Relaxed structures: Fm-3m Li3Sb(111) on P-3m1 La2O2S(0001)

6 cells of Li3Sb(111) on 8 of La2O2S(0001), with [11-2] along [11-20]; the film is strained by +1.2% and +1.2% in the plane and +0.2% along its normal. The learned potential PET-MAD placed the film on the substrate, for up to three pairs of terminations. DFT then relaxed up to 6 Å on each side of the interface, with the rest of the substrate held and the rest of the film rigid, and the same atoms of each slab alone.

The interface (48 La, 108 Li, 48 O, 24 S and 36 Sb atoms), relaxed in r2SCAN+rVV10:
264
Lattice="8.0848 0 0 0 14.0033 0 0 0 56" pbc="T T F"
O 4.037 2.33 6.956
O 8.079 2.33 6.956
O 2.016 5.831 6.956
O 6.058 5.831 6.956
O 4.037 9.332 6.956
O 8.079 9.332 6.956
O 2.016 12.833 6.956
O 6.058 12.833 6.956
La 2.015 1.164 7.525
La 6.058 1.164 7.525
La 4.036 4.665 7.525
La 8.079 4.665 7.525
La 2.015 8.166 7.525
La 6.058 8.166 7.525
La 4.036 11.666 7.525
La 8.079 11.666 7.525
S 4.037 0.001 9.492
S 8.08 0.001 9.492
S 2.016 3.501 9.492
S 6.059 3.501 9.492
S 4.037 7.002 9.492
S 8.08 7.002 9.492
S 2.016 10.503 9.492
S 6.059 10.503 9.492
La 4.035 2.331 11.449
La 8.078 2.331 11.449
La 2.014 5.832 11.449
La 6.057 5.832 11.449
La 4.035 9.332 11.449
La 8.078 9.332 11.449
La 2.014 12.833 11.449
La 6.057 12.833 11.449
O 2.021 1.167 12.081
O 6.064 1.167 12.081
O 0 4.668 12.081
O 4.042 4.668 12.081
O 2.021 8.169 12.081
O 6.064 8.169 12.081
O 0 11.669 12.081
O 4.042 11.669 12.081
O 0 2.334 13.861
O 4.042 2.334 13.861
O 2.021 5.835 13.861
O 6.064 5.835 13.861
O 0 9.336 13.861
O 4.042 9.336 13.861
O 2.021 12.836 13.861
O 6.064 12.836 13.861
La 2.021 1.167 14.496
La 6.064 1.167 14.496
La 0 4.668 14.496
La 4.042 4.668 14.496
La 2.021 8.169 14.496
La 6.064 8.169 14.496
La 0 11.669 14.496
La 4.042 11.669 14.496
S 0 0 16.437
S 4.042 0 16.437
S 2.021 3.501 16.437
S 6.064 3.501 16.437
S 0 7.002 16.437
S 4.042 7.002 16.437
S 2.021 10.502 16.437
S 6.064 10.502 16.437
La 0 2.334 18.378
La 4.042 2.334 18.378
La 2.021 5.835 18.378
La 6.064 5.835 18.378
La 0 9.336 18.378
La 4.042 9.336 18.378
La 2.021 12.836 18.378
La 6.064 12.836 18.378
O 2.021 1.167 19.013
O 6.064 1.167 19.013
O 0 4.668 19.013
O 4.042 4.668 19.013
O 2.021 8.169 19.013
O 6.064 8.169 19.013
O 0 11.669 19.013
O 4.042 11.669 19.013
O 0 2.334 20.793
O 4.042 2.334 20.793
O 2.021 5.835 20.793
O 6.064 5.835 20.793
O 0 9.336 20.793
O 4.042 9.336 20.793
O 2.021 12.836 20.793
O 6.064 12.836 20.793
La 2.021 1.165 21.43
La 6.068 1.169 21.432
La 0.004 4.664 21.427
La 4.043 4.664 21.431
La 2.02 8.17 21.425
La 6.059 8.169 21.427
La -0.001 11.676 21.431
La 4.043 11.672 21.428
S 2.023 3.464 23.335
S 0.002 0.014 23.365
S 6.095 3.504 23.36
S 4.009 7.042 23.399
S 8.081 7.006 23.384
S 2.051 10.501 23.361
S 6.029 10.492 23.366
S 4.05 13.999 23.407
La 0.103 9.391 25.245
La 4.241 2.321 25.346
La 1.974 5.641 25.303
La 6.001 5.956 25.313
La 0.018 2.329 25.35
La 4.01 9.351 25.387
La 5.99 12.703 25.358
La 1.955 12.995 25.359
O 4.092 4.658 25.815
O 0.014 11.682 25.812
O 6.264 0.914 25.922
O 2.173 1.477 25.921
O 7.814 4.659 25.919
O 6.166 8.523 25.919
O 3.748 11.62 25.924
O 1.982 7.787 26.094
Li 0.568 7.247 27.569
Li 4.128 4.667 27.662
Li 0.059 11.665 27.667
Li 6.649 0.486 27.808
Li 2.397 2.006 27.803
Li 7.271 4.542 27.809
Li 6.366 9.116 27.8
Li 3.238 11.578 27.822
Li 2.918 7.414 27.907
Sb 5.546 6.813 28.845
Sb 5.351 2.53 28.897
Sb 1.621 4.837 28.881
Sb 1.357 9.498 28.913
Sb 5.663 11.716 28.901
Sb 1.331 13.837 28.874
Li 4.115 0.034 29.553
Li 0.089 2.354 29.693
Li 4.155 9.379 29.726
Li 0.051 7.027 29.984
Li 4.12 4.731 30.111
Li 0.105 11.715 30.129
Li 6.759 0.034 30.669
Li 2.833 2.297 30.725
Li 6.776 4.634 30.689
Li 6.839 9.445 30.704
Li 2.835 11.764 30.695
Li 2.724 7.069 30.787
Li 1.392 0.003 31.71
Li 5.456 2.385 31.727
Li 1.455 4.705 31.721
Li 5.489 7.01 31.713
Li 1.419 9.429 31.746
Li 5.502 11.719 31.731
Sb 4.116 0.039 32.592
Sb 0.086 2.379 32.592
Sb 4.135 9.364 32.596
Sb 0.097 7.049 32.686
Sb 4.129 4.714 32.764
Sb 0.076 11.706 32.781
Li 6.822 0.041 33.602
Li 2.78 2.375 33.602
Li 6.822 4.709 33.602
Li 2.78 7.042 33.602
Li 6.822 9.376 33.602
Li 2.78 11.71 33.602
Li 1.432 0.041 34.545
Li 5.475 2.375 34.545
Li 1.432 4.709 34.545
Li 5.475 7.042 34.545
Li 1.432 9.376 34.545
Li 5.475 11.71 34.545
Li 4.127 0.041 35.488
Li 0.085 2.375 35.488
Li 4.127 4.709 35.488
Li 0.085 7.042 35.488
Li 4.127 9.376 35.488
Li 0.085 11.71 35.488
Sb 6.822 0.041 36.432
Sb 2.78 2.375 36.432
Sb 6.822 4.709 36.432
Sb 2.78 7.042 36.432
Sb 6.822 9.376 36.432
Sb 2.78 11.71 36.432
Li 1.432 0.041 37.375
Li 5.475 2.375 37.375
Li 1.432 4.709 37.375
Li 5.475 7.042 37.375
Li 1.432 9.376 37.375
Li 5.475 11.71 37.375
Li 4.127 0.041 38.319
Li 0.085 2.375 38.319
Li 4.127 4.709 38.319
Li 0.085 7.042 38.319
Li 4.127 9.376 38.319
Li 0.085 11.71 38.319
Li 6.822 0.041 39.262
Li 2.78 2.375 39.262
Li 6.822 4.709 39.262
Li 2.78 7.042 39.262
Li 6.822 9.376 39.262
Li 2.78 11.71 39.262
Sb 1.432 0.041 40.205
Sb 5.475 2.375 40.205
Sb 1.432 4.709 40.205
Sb 5.475 7.042 40.205
Sb 1.432 9.376 40.205
Sb 5.475 11.71 40.205
Li 4.127 0.041 41.149
Li 0.085 2.375 41.149
Li 4.127 4.709 41.149
Li 0.085 7.042 41.149
Li 4.127 9.376 41.149
Li 0.085 11.71 41.149
Li 6.822 0.041 42.092
Li 2.78 2.375 42.092
Li 6.822 4.709 42.092
Li 2.78 7.042 42.092
Li 6.822 9.376 42.092
Li 2.78 11.71 42.092
Li 1.432 0.041 43.035
Li 5.475 2.375 43.035
Li 1.432 4.709 43.035
Li 5.475 7.042 43.035
Li 1.432 9.376 43.035
Li 5.475 11.71 43.035
Sb 4.127 0.041 43.979
Sb 0.085 2.375 43.979
Sb 4.127 4.709 43.979
Sb 0.085 7.042 43.979
Sb 4.127 9.376 43.979
Sb 0.085 11.71 43.979
Li 6.788 0.041 44.877
Li 6.788 4.709 44.877
Li 6.788 9.377 44.877
Li 2.821 2.372 45.003
Li 2.821 7.04 45.003
Li 2.821 11.708 45.003
Li 1.275 0.03 45.759
Li 1.275 4.698 45.759
Li 1.275 9.366 45.759
Li 5.665 2.373 45.857
Li 5.665 7.041 45.857
Li 5.665 11.709 45.857
Li 4.127 0.038 46.65
Li 4.127 4.706 46.65
Li 4.127 9.373 46.65
Li 0.171 2.372 47.093
Li 0.171 7.039 47.093
Li 0.171 11.707 47.093
Sb 6.788 0.039 47.68
Sb 6.788 4.706 47.68
Sb 6.788 9.374 47.68
Sb 2.901 2.375 47.96
Sb 2.901 7.043 47.96
Sb 2.901 11.711 47.96
Li 1.312 0.038 48.637
Li 5.701 2.373 48.551
Li 1.312 4.706 48.637
Li 5.701 7.041 48.551
Li 1.312 9.374 48.637
Li 5.701 11.709 48.551
Li 4.173 0.04 49.096
Li 4.173 4.708 49.096
Li 4.173 9.376 49.096

The strained slab of Fm-3m Li3Sb(111) alone (108 Li and 36 Sb atoms), relaxed in r2SCAN+rVV10:
144
Lattice="8.0848 0 0 0 14.0033 0 0 0 34.56" pbc="T T F"
Li 4.17 4.686 6.513
Li 0.13 7.053 6.475
Li 0.068 11.735 6.56
Li 6.734 0.23 6.96
Li 2.658 2.222 6.96
Li 6.978 4.522 7.039
Li 2.923 7.238 7.041
Li 6.612 9.364 7.034
Li 2.961 11.698 6.959
Sb 1.545 4.829 7.708
Sb 5.572 6.91 7.742
Sb 1.32 9.396 7.725
Sb 1.37 13.929 7.841
Sb 5.379 2.469 7.868
Sb 5.586 11.747 7.873
Li 4.127 0.046 8.525
Li 0.104 2.367 8.605
Li 4.119 9.399 8.599
Li 0.072 7.04 8.941
Li 4.096 4.721 8.975
Li 0.111 11.715 9.017
Li 6.782 0.055 9.688
Li 2.885 11.845 9.748
Li 2.84 2.227 9.758
Li 6.735 4.621 9.772
Li 2.739 7.064 9.832
Li 6.781 9.473 9.763
Li 1.437 4.689 10.625
Li 5.499 7.039 10.642
Li 1.423 9.419 10.638
Li 1.378 0.019 10.672
Li 5.459 2.368 10.688
Li 5.501 11.74 10.691
Sb 4.126 9.37 11.547
Sb 4.111 0.044 11.584
Sb 0.083 2.388 11.569
Sb 0.101 7.046 11.642
Sb 4.126 4.729 11.666
Sb 0.083 11.696 11.699
Li 6.821 0.044 12.556
Li 2.779 2.378 12.556
Li 6.821 4.712 12.556
Li 2.779 7.045 12.556
Li 6.821 9.379 12.556
Li 2.779 11.713 12.556
Li 1.431 0.044 13.499
Li 5.474 2.378 13.499
Li 1.431 4.712 13.499
Li 5.474 7.045 13.499
Li 1.431 9.379 13.499
Li 5.474 11.713 13.499
Li 4.126 0.044 14.443
Li 0.084 2.378 14.443
Li 4.126 4.712 14.443
Li 0.084 7.045 14.443
Li 4.126 9.379 14.443
Li 0.084 11.713 14.443
Sb 6.821 0.044 15.386
Sb 2.779 2.378 15.386
Sb 6.821 4.712 15.386
Sb 2.779 7.045 15.386
Sb 6.821 9.379 15.386
Sb 2.779 11.713 15.386
Li 1.431 0.044 16.33
Li 5.474 2.378 16.33
Li 1.431 4.712 16.33
Li 5.474 7.045 16.33
Li 1.431 9.379 16.33
Li 5.474 11.713 16.33
Li 4.126 0.044 17.273
Li 0.084 2.378 17.273
Li 4.126 4.712 17.273
Li 0.084 7.045 17.273
Li 4.126 9.379 17.273
Li 0.084 11.713 17.273
Li 6.821 0.044 18.216
Li 2.779 2.378 18.216
Li 6.821 4.712 18.216
Li 2.779 7.045 18.216
Li 6.821 9.379 18.216
Li 2.779 11.713 18.216
Sb 1.431 0.044 19.16
Sb 5.474 2.378 19.16
Sb 1.431 4.712 19.16
Sb 5.474 7.045 19.16
Sb 1.431 9.379 19.16
Sb 5.474 11.713 19.16
Li 4.126 0.044 20.103
Li 0.084 2.378 20.103
Li 4.126 4.712 20.103
Li 0.084 7.045 20.103
Li 4.126 9.379 20.103
Li 0.084 11.713 20.103
Li 6.821 0.044 21.047
Li 2.779 2.378 21.047
Li 6.821 4.712 21.047
Li 2.779 7.045 21.047
Li 6.821 9.379 21.047
Li 2.779 11.713 21.047
Li 1.431 0.044 21.99
Li 5.474 2.378 21.99
Li 1.431 4.712 21.99
Li 5.474 7.045 21.99
Li 1.431 9.379 21.99
Li 5.474 11.713 21.99
Sb 4.126 0.044 22.933
Sb 0.084 2.378 22.933
Sb 4.126 4.712 22.933
Sb 0.084 7.045 22.933
Sb 4.126 9.379 22.933
Sb 0.084 11.713 22.933
Li 6.787 0.044 23.832
Li 6.787 4.712 23.832
Li 6.787 9.38 23.832
Li 2.82 2.375 23.957
Li 2.82 7.043 23.957
Li 2.82 11.711 23.957
Li 1.274 0.033 24.714
Li 1.274 4.701 24.714
Li 1.274 9.369 24.714
Li 5.663 2.376 24.812
Li 5.663 7.044 24.812
Li 5.663 11.711 24.812
Li 4.126 0.041 25.604
Li 4.126 4.708 25.604
Li 4.126 9.376 25.604
Li 0.17 2.375 26.047
Li 0.17 7.042 26.047
Li 0.17 11.71 26.047
Sb 6.787 0.042 26.635
Sb 6.787 4.709 26.635
Sb 6.787 9.377 26.635
Sb 2.9 2.378 26.915
Sb 2.9 7.046 26.915
Sb 2.9 11.714 26.915
Li 5.7 2.376 27.506
Li 5.7 7.044 27.506
Li 5.7 11.712 27.506
Li 1.311 0.041 27.592
Li 1.311 4.709 27.592
Li 1.311 9.377 27.592
Li 4.171 0.043 28.051
Li 4.171 4.711 28.051
Li 4.171 9.378 28.051
